Relaxed structures from a DFT study of these cases:
- the reaction O-H* + HfCl4 → O-HfCl3* + HCl on wurtzite CoO(0001) with 5.7 bridging OH per nm² (a model of cobalt's native oxide)
- the reaction HfCl4 → HfCl3* + Cl* on wurtzite CoO(0001) with 5.7 bridging OH per nm² (a model of cobalt's native oxide)
- HfCl4 adsorbed on wurtzite CoO(0001) with 5.7 bridging OH per nm² (a model of cobalt's native oxide)

They can include metastable forms and reference structures, such as a clean host or a free molecule. Learned potentials proposed many of the starting structures, and made any amorphous part.

A slab (Co48H16O56), relaxed in r2SCAN+rVV10 with the first 40 atoms held:
120
Lattice="12.7368 0 0 -6.3684 11.0304 0 0 0 27.5" pbc="T T F"
H 1.754 0.906 6
H 8.122 0.905 6.001
H 0.161 3.662 6
H 6.529 3.664 6.001
H -1.429 6.42 6.001
H 4.937 6.42 6
H -3.023 9.176 6.001
H 3.343 9.177 6.001
O 1.616 0.841 6.953
O 7.983 0.842 6.953
O 4.662 0.851 7.036
O 11.029 0.853 7.035
O 0.023 3.599 6.952
O 3.07 3.609 7.035
O 6.391 3.6 6.953
O 9.437 3.61 7.036
O -1.568 6.356 6.953
O 1.477 6.366 7.035
O 4.799 6.357 6.953
O 7.845 6.368 7.035
O -3.161 9.113 6.953
O -0.115 9.124 7.035
O 3.206 9.114 6.953
O 6.253 9.125 7.036
Co -0.131 1.685 7.573
Co 6.237 1.686 7.574
Co -1.722 4.443 7.574
Co 4.645 4.444 7.574
Co -3.314 7.199 7.574
Co 3.053 7.201 7.574
Co -4.906 9.958 7.574
Co 1.461 9.959 7.574
Co 3.227 1.888 7.74
Co 9.595 1.89 7.74
Co 1.635 4.645 7.739
Co 8.002 4.647 7.74
Co 0.044 7.403 7.741
Co 6.411 7.405 7.739
Co -1.549 10.16 7.74
Co 4.818 10.162 7.739
O -0.088 1.894 9.516
O 6.32 1.868 9.537
O 4.739 4.555 9.523
O -1.674 4.671 9.501
O 3.142 7.317 9.527
O -3.275 7.387 9.514
O 1.541 10.089 9.518
O -4.821 10.156 9.51
O 3.226 1.777 9.698
O 9.549 1.853 9.684
O 1.605 4.555 9.7
O 7.97 4.635 9.696
O 0.038 7.315 9.703
O 6.332 7.404 9.687
O -1.559 10.085 9.711
O 4.755 10.161 9.687
Co 7.917 0.911 10.131
Co 1.5 0.966 10.139
Co 4.736 6.408 10.147
Co 3.145 9.174 10.137
Co -0.117 3.735 10.175
Co 6.361 3.699 10.208
Co -1.686 6.494 10.198
Co -3.251 9.21 10.191
Co 3.185 3.617 10.317
Co 6.364 9.267 10.334
Co 4.825 0.891 10.394
Co 11.138 0.968 10.402
Co 9.571 3.706 10.356
Co 1.614 6.394 10.386
Co 7.933 6.486 10.38
Co 0.027 9.155 10.383
O 7.892 0.82 12.052
O 1.413 1.043 12.056
O -0.237 3.852 12.083
O 4.822 6.234 12.102
O -1.74 6.604 12.096
O 3.171 9.059 12.056
O -3.335 9.235 12.109
O 6.457 3.764 12.192
O 9.593 3.591 12.284
O 7.836 6.533 12.319
O 6.345 9.326 12.298
O 4.906 0.826 12.402
O 11.14 0.942 12.369
O 3.152 3.468 12.362
O 1.726 6.289 12.384
O 0.086 9.052 12.379
Co 4.733 4.396 12.475
Co 6.491 1.903 12.798
Co -0.073 2.043 12.823
Co 3.323 7.289 12.772
Co 6.242 7.441 12.785
Co 1.675 10.073 12.758
Co -4.799 10.28 12.821
Co 3.133 1.566 12.867
Co 1.456 4.41 12.906
Co -0.029 7.137 12.867
Co -1.635 9.906 12.876
Co 9.422 1.765 13.009
Co 8.067 4.625 13.044
Co -1.733 4.804 12.987
Co 4.64 10.087 13.01
Co -3.244 7.488 13.086
O 4.711 8.123 14.043
O 7.866 2.644 14.126
O 3.012 10.887 14.086
O 2.541 0.266 14.235
O 0.903 3.054 14.248
O 9.356 5.666 14.165
O -0.504 5.837 14.277
O -2.188 8.717 14.354
H 1.52 2.535 14.777
H 0.126 5.354 14.823
H -3.238 10.774 14.793
H -1.537 8.28 14.913
H 4.718 8.009 14.996
H 2.92 10.836 15.04
H 7.784 2.55 15.078
H -3.051 5.532 15.057

A slab (Cl4Co48H16HfO56), relaxed in r2SCAN+rVV10 with the first 40 atoms held:
125
Lattice="12.7368 0 0 -6.3684 11.0304 0 0 0 27.5" pbc="T T F"
H 1.754 0.906 6
H 8.122 0.905 6.001
H 0.161 3.662 6
H 6.529 3.664 6.001
H -1.429 6.42 6.001
H 4.937 6.42 6
H -3.023 9.176 6.001
H 3.343 9.178 6.001
O 1.616 0.842 6.953
O 7.983 0.842 6.953
O 4.662 0.851 7.036
O 11.029 0.853 7.035
O 0.023 3.598 6.952
O 3.07 3.609 7.035
O 6.391 3.6 6.953
O 9.437 3.61 7.036
O -1.568 6.356 6.953
O 1.477 6.366 7.036
O 4.799 6.357 6.953
O 7.845 6.368 7.035
O -3.161 9.113 6.953
O -0.115 9.124 7.035
O 3.206 9.114 6.953
O 6.253 9.126 7.036
Co -0.131 1.685 7.573
Co 6.238 1.686 7.574
Co -1.722 4.443 7.574
Co 4.645 4.444 7.574
Co -3.314 7.199 7.574
Co 3.053 7.201 7.574
Co -4.906 9.958 7.574
Co 1.46 9.959 7.574
Co 3.228 1.888 7.74
Co 9.595 1.89 7.74
Co 1.635 4.645 7.739
Co 8.002 4.647 7.74
Co 0.044 7.403 7.741
Co 6.411 7.405 7.739
Co -1.55 10.16 7.74
Co 4.818 10.162 7.739
O 6.309 1.839 9.549
O -0.088 1.879 9.529
O -1.662 4.595 9.524
O 4.721 4.584 9.526
O -3.223 7.327 9.523
O 3.176 7.377 9.512
O 1.529 10.102 9.549
O -4.765 10.16 9.481
O 3.207 1.815 9.669
O 9.534 1.828 9.712
O 1.547 4.577 9.676
O 7.912 4.604 9.715
O -0.002 7.329 9.697
O 6.392 7.366 9.677
O -1.561 10.102 9.682
O 4.744 10.133 9.692
Co 1.527 0.968 10.126
Co -3.21 9.182 10.133
Co 7.883 0.908 10.214
Co 6.28 3.663 10.24
Co -1.646 6.416 10.221
Co 4.745 6.43 10.154
Co 3.119 9.187 10.217
Co 6.407 9.248 10.209
Co -0.091 3.707 10.267
Co 3.145 3.663 10.31
Co 9.535 3.696 10.34
Co 1.633 6.428 10.315
Co 4.764 0.898 10.39
Co 11.147 0.941 10.378
Co 7.97 6.462 10.376
Co -0.009 9.169 10.385
O 1.491 0.933 12.031
O -3.263 9.149 12.03
O 4.907 6.37 12.07
O 7.901 0.9 12.184
O 3.125 3.555 12.238
O 6.291 3.634 12.228
O -0.099 3.747 12.192
O -1.647 6.385 12.16
O 1.789 6.443 12.234
O 3.122 9.172 12.173
O 6.458 9.294 12.151
O 4.727 0.831 12.342
O 9.527 3.716 12.312
O 11.171 0.893 12.394
O 7.967 6.512 12.38
O -0.078 9.104 12.37
Co 4.668 4.575 12.735
Co -4.707 10.203 12.739
Co 6.306 1.785 12.842
Co 9.52 1.824 12.844
Co 0.049 1.943 12.816
Co 7.883 4.63 12.811
Co 0.043 7.189 12.781
Co 6.333 7.468 12.798
Co 4.774 10.018 12.801
Co 1.533 10.072 12.78
Co 3.356 7.342 12.942
Co -3.113 7.431 12.894
Co 3.037 1.762 13.053
Co 1.582 4.555 13.142
Co -1.593 4.663 13.078
Co -1.772 9.995 13.104
O 4.902 8.343 14.021
O 1.43 2.663 14.137
O 0.09 5.659 14.1
O -3.443 10.984 14.08
O -2.175 8.409 14.308
Cl 3.638 5.374 14.697
O 9.229 1.616 14.762
O 7.387 4.546 14.779
O 1.879 10.249 14.802
H 8.669 0.134 14.896
H 6.423 4.57 14.867
H -1.586 7.949 14.913
H 4.825 8.255 14.975
H -3.487 10.84 15.028
H 1.355 2.635 15.094
H 0.049 5.688 15.06
Cl 6.154 1.802 15.228
H 1.074 10.304 15.329
Cl -2.388 4.514 15.413
Hf 8.389 3.002 15.693
Cl 8.376 2.644 18.008

A slab (Co48H16O56), relaxed in r2SCAN+rVV10 with the first 40 atoms held:
120
Lattice="12.7368 0 0 -6.3684 11.0304 0 0 0 27.5" pbc="T T F"
H 1.754 0.906 6.001
H 8.122 0.905 6.001
H 0.161 3.662 6
H 6.529 3.664 6.001
H -1.429 6.42 6.001
H 4.937 6.42 6.001
H -3.023 9.176 6.001
H 3.343 9.178 6.001
O 1.616 0.842 6.953
O 7.983 0.842 6.953
O 4.662 0.851 7.036
O 11.029 0.853 7.035
O 0.023 3.598 6.952
O 3.07 3.609 7.035
O 6.391 3.6 6.953
O 9.437 3.61 7.036
O -1.568 6.356 6.953
O 1.477 6.366 7.036
O 4.799 6.357 6.953
O 7.845 6.368 7.035
O -3.161 9.113 6.953
O -0.115 9.124 7.035
O 3.206 9.114 6.953
O 6.253 9.126 7.036
Co -0.131 1.685 7.573
Co 6.238 1.686 7.574
Co -1.722 4.443 7.574
Co 4.645 4.444 7.574
Co -3.314 7.199 7.574
Co 3.053 7.201 7.574
Co -4.906 9.958 7.574
Co 1.46 9.959 7.574
Co 3.228 1.888 7.74
Co 9.595 1.89 7.74
Co 1.635 4.645 7.739
Co 8.002 4.647 7.74
Co 0.044 7.403 7.741
Co 6.411 7.405 7.74
Co -1.55 10.16 7.74
Co 4.818 10.162 7.739
O -0.048 1.828 9.515
O 6.32 1.829 9.516
O -1.641 4.586 9.516
O 4.727 4.585 9.516
O -3.233 7.343 9.516
O 3.135 7.344 9.516
O -4.825 10.101 9.516
O 1.543 10.099 9.516
O 3.213 1.86 9.702
O 9.58 1.86 9.702
O 1.622 4.616 9.701
O 7.99 4.618 9.702
O 0.03 7.375 9.703
O 6.395 7.376 9.702
O -1.562 10.133 9.702
O 4.805 10.133 9.702
Co 1.562 0.92 10.124
Co 7.93 0.918 10.123
Co -0.03 3.678 10.123
Co 6.338 3.678 10.123
Co -1.622 6.436 10.124
Co 4.744 6.434 10.124
Co -3.214 9.192 10.122
Co 3.154 9.193 10.123
Co 4.789 0.939 10.406
Co 11.157 0.939 10.406
Co 3.197 3.696 10.408
Co 9.566 3.696 10.407
Co 1.606 6.452 10.407
Co 7.971 6.454 10.406
Co 0.012 9.21 10.408
Co 6.38 9.211 10.407
O 1.552 0.846 12.045
O 7.92 0.844 12.044
O -0.039 3.603 12.044
O 6.33 3.602 12.044
O -1.633 6.362 12.045
O 4.736 6.36 12.045
O -3.225 9.119 12.044
O 3.146 9.118 12.045
O 4.773 0.905 12.385
O 11.14 0.907 12.386
O 3.181 3.662 12.388
O 9.549 3.665 12.387
O 1.588 6.42 12.387
O 7.955 6.421 12.386
O -0.003 9.178 12.388
O 6.364 9.178 12.388
Co 0.048 1.828 12.749
Co 6.418 1.827 12.75
Co -1.542 4.587 12.748
Co 4.827 4.584 12.75
Co -3.137 7.344 12.75
Co -4.728 10.101 12.749
Co 1.643 10.1 12.75
Co 3.232 7.342 12.751
Co 3.048 1.767 13.029
Co 9.415 1.769 13.028
Co 1.455 4.524 13.029
Co 7.823 4.525 13.028
Co -0.135 7.281 13.032
Co 6.231 7.282 13.029
Co -1.729 10.041 13.026
Co 4.64 10.042 13.027
O 1.409 2.63 14.099
O 7.777 2.632 14.098
O -0.182 5.389 14.1
O 6.186 5.388 14.099
O -1.776 8.142 14.101
O 4.592 8.142 14.102
O -3.365 10.904 14.098
O 3.002 10.904 14.099
H 1.285 2.575 15.049
H 7.655 2.574 15.048
H -0.308 5.335 15.049
H 6.063 5.332 15.049
H -3.488 10.848 15.048
H 2.88 10.846 15.048
H -1.9 8.093 15.051
H 4.47 8.086 15.052

A slab (Cl3Co48H15HfO56), relaxed in r2SCAN+rVV10 with the first 40 atoms held:
123
Lattice="12.7368 0 0 -6.3684 11.0304 0 0 0 27.5" pbc="T T F"
H 1.754 0.906 6.001
H 8.122 0.905 6.001
H 0.161 3.662 6
H 6.529 3.664 6.001
H -1.429 6.42 6.001
H 4.937 6.42 6.001
H -3.023 9.176 6.001
H 3.343 9.178 6.001
O 1.616 0.842 6.953
O 7.983 0.842 6.953
O 4.662 0.851 7.036
O 11.029 0.853 7.035
O 0.023 3.598 6.952
O 3.07 3.609 7.035
O 6.391 3.6 6.953
O 9.437 3.61 7.036
O -1.568 6.356 6.953
O 1.477 6.366 7.036
O 4.799 6.357 6.953
O 7.845 6.368 7.035
O -3.161 9.113 6.953
O -0.115 9.124 7.035
O 3.206 9.114 6.953
O 6.253 9.126 7.036
Co -0.131 1.685 7.573
Co 6.238 1.686 7.574
Co -1.722 4.443 7.574
Co 4.645 4.444 7.574
Co -3.314 7.199 7.574
Co 3.053 7.201 7.574
Co -4.906 9.958 7.574
Co 1.46 9.959 7.574
Co 3.228 1.888 7.74
Co 9.595 1.89 7.74
Co 1.635 4.645 7.739
Co 8.002 4.647 7.74
Co 0.044 7.403 7.741
Co 6.411 7.405 7.74
Co -1.55 10.16 7.74
Co 4.818 10.162 7.739
O -0.039 1.805 9.521
O 6.305 1.847 9.521
O -1.643 4.606 9.526
O 4.735 4.6 9.513
O -3.222 7.295 9.525
O 3.132 7.349 9.513
O -4.826 10.083 9.522
O 1.545 10.112 9.511
O 9.592 1.842 9.693
O 3.165 1.884 9.705
O 1.586 4.62 9.686
O 7.982 4.59 9.688
O 0.022 7.384 9.714
O 6.41 7.373 9.695
O 4.808 10.11 9.704
O -1.607 10.167 9.696
Co 7.924 0.937 10.113
Co -0.048 3.66 10.119
Co 4.752 6.454 10.121
Co -3.227 9.149 10.104
Co 3.148 9.194 10.14
Co 1.548 0.884 10.164
Co 6.333 3.693 10.171
Co -1.617 6.431 10.202
Co -0.012 9.244 10.344
Co 11.16 0.916 10.408
Co 4.757 0.982 10.377
Co 3.184 3.742 10.374
Co 9.555 3.683 10.396
Co 1.61 6.446 10.389
Co 7.961 6.412 10.411
Co 6.382 9.194 10.432
O 7.887 0.87 12.026
O -0.045 3.532 12.033
O 4.736 6.405 12.034
O -3.168 9.005 12.019
O 1.611 0.757 12.105
O 6.341 3.661 12.088
O 3.098 9.116 12.057
O -1.519 6.427 12.163
O 9.565 3.63 12.345
O 3.143 3.803 12.349
O -0.086 9.303 12.334
O 11.155 0.87 12.385
O 4.695 1.024 12.394
O 1.603 6.377 12.372
O 7.918 6.355 12.359
O 6.405 9.175 12.409
Co -1.538 4.541 12.738
Co 0.07 1.762 12.758
Co 3.012 1.928 12.832
Co 6.408 1.871 12.756
Co 4.825 4.649 12.77
Co -3.185 7.229 12.786
Co 3.234 7.347 12.786
Co 0.028 7.419 12.85
Co -4.638 9.998 12.837
Co -1.775 10.146 12.826
Co 1.623 10.148 12.767
Co 9.43 1.753 13.033
Co 4.643 10.014 13.041
Co 1.361 4.518 13.085
Co 6.25 7.273 13.056
Co 7.855 4.479 13.231
O 7.774 2.544 14.104
O 1.473 2.57 14.067
O 6.154 5.423 14.12
O 4.587 8.154 14.101
O 2.993 10.902 14.09
O -0.307 5.063 14.276
O -3.188 10.19 14.284
O -2.561 7.609 14.66
H -2.723 8.57 14.803
H -3.215 10.886 14.947
H 1.373 2.606 15.021
H 2.853 10.86 15.039
H 7.741 2.531 15.063
H 6.064 5.423 15.077
Cl 0.484 7.968 15.14
H 4.448 8.134 15.051
Cl 9.355 4.806 15.431
Hf -1.316 6.195 15.418
Cl -0.799 5.883 17.695

A slab (Cl4Co48H16HfO56), relaxed in r2SCAN+rVV10 with the first 40 atoms held:
125
Lattice="12.7368 0 0 -6.3684 11.0304 0 0 0 27.5" pbc="T T F"
H 1.754 0.906 6.001
H 8.122 0.905 6.001
H 0.161 3.662 6
H 6.529 3.664 6.001
H -1.429 6.42 6.001
H 4.937 6.42 6.001
H -3.023 9.176 6.001
H 3.343 9.178 6.001
O 1.616 0.842 6.953
O 7.983 0.842 6.953
O 4.662 0.851 7.036
O 11.029 0.853 7.035
O 0.023 3.598 6.952
O 3.07 3.609 7.035
O 6.391 3.6 6.953
O 9.437 3.61 7.036
O -1.568 6.356 6.953
O 1.477 6.366 7.036
O 4.799 6.357 6.953
O 7.845 6.368 7.035
O -3.161 9.113 6.953
O -0.115 9.124 7.035
O 3.206 9.114 6.953
O 6.253 9.126 7.036
Co -0.131 1.685 7.573
Co 6.238 1.686 7.574
Co -1.722 4.443 7.574
Co 4.645 4.444 7.574
Co -3.314 7.199 7.574
Co 3.053 7.201 7.574
Co -4.906 9.958 7.574
Co 1.46 9.959 7.574
Co 3.228 1.888 7.74
Co 9.595 1.89 7.74
Co 1.635 4.645 7.739
Co 8.002 4.647 7.74
Co 0.044 7.403 7.741
Co 6.411 7.405 7.74
Co -1.55 10.16 7.74
Co 4.818 10.162 7.739
O -0.061 1.837 9.526
O 6.327 1.845 9.509
O -1.649 4.622 9.524
O 4.74 4.604 9.506
O -3.217 7.326 9.527
O 3.123 7.344 9.52
O -4.833 10.097 9.527
O 1.528 10.098 9.521
O 3.175 1.838 9.689
O 9.579 1.835 9.69
O 1.61 4.594 9.7
O 7.968 4.612 9.676
O 0.038 7.376 9.718
O 6.379 7.388 9.692
O -1.589 10.133 9.699
O 4.789 10.125 9.706
Co 7.922 0.92 10.134
Co -0.06 3.684 10.136
Co 6.332 3.687 10.149
Co 4.739 6.448 10.139
Co -3.234 9.174 10.137
Co 3.137 9.193 10.149
Co 1.531 0.909 10.159
Co -1.614 6.448 10.204
Co 3.22 3.682 10.346
Co 11.148 0.928 10.42
Co 4.785 0.96 10.354
Co 9.541 3.686 10.352
Co 1.611 6.43 10.394
Co 7.95 6.445 10.372
Co -0.007 9.222 10.397
Co 6.366 9.211 10.425
O 7.894 0.855 12.049
O 1.521 0.858 12.093
O 6.329 3.632 12.06
O -0.088 3.679 12.079
O 4.715 6.369 12.051
O -3.202 9.091 12.071
O 3.085 9.106 12.067
O -1.52 6.456 12.155
O 4.775 1.004 12.328
O 3.264 3.632 12.316
O 9.483 3.638 12.294
O 7.897 6.396 12.317
O 11.141 0.911 12.399
O 1.608 6.326 12.405
O 6.363 9.186 12.403
O -0.085 9.25 12.404
Co -1.664 4.599 12.731
Co -3.194 7.268 12.736
Co 0.022 1.869 12.774
Co 6.43 1.876 12.79
Co 1.558 4.428 12.839
Co 4.848 4.615 12.8
Co 3.23 7.339 12.802
Co -4.723 10.092 12.765
Co 1.613 10.132 12.798
Co -1.751 10.163 12.841
Co 0.02 7.36 12.94
Co 3.058 1.779 13.022
Co 9.403 1.774 13.038
Co 7.818 4.523 13.097
Co 6.224 7.284 13.061
Co 4.613 10.036 13.056
O 7.794 2.644 14.107
O 1.408 2.747 14.085
O 6.163 5.437 14.103
O 4.572 8.165 14.105
O -3.289 10.87 14.075
O 2.982 10.919 14.101
O -1.302 4.911 14.637
O -2.759 7.457 14.639
H 1.387 2.762 15.046
H -0.778 4.214 15.049
H -3.054 8.291 15.023
H -3.289 10.858 15.037
H 7.771 2.699 15.067
H 6.203 5.396 15.063
H 4.453 8.111 15.057
H 2.862 10.871 15.054
Cl 0.295 7.532 15.233
Hf -1.873 6.275 16.118
Cl 8.764 5.076 16.326
Cl -0.518 4.953 17.593
Cl -2.319 8.105 17.604
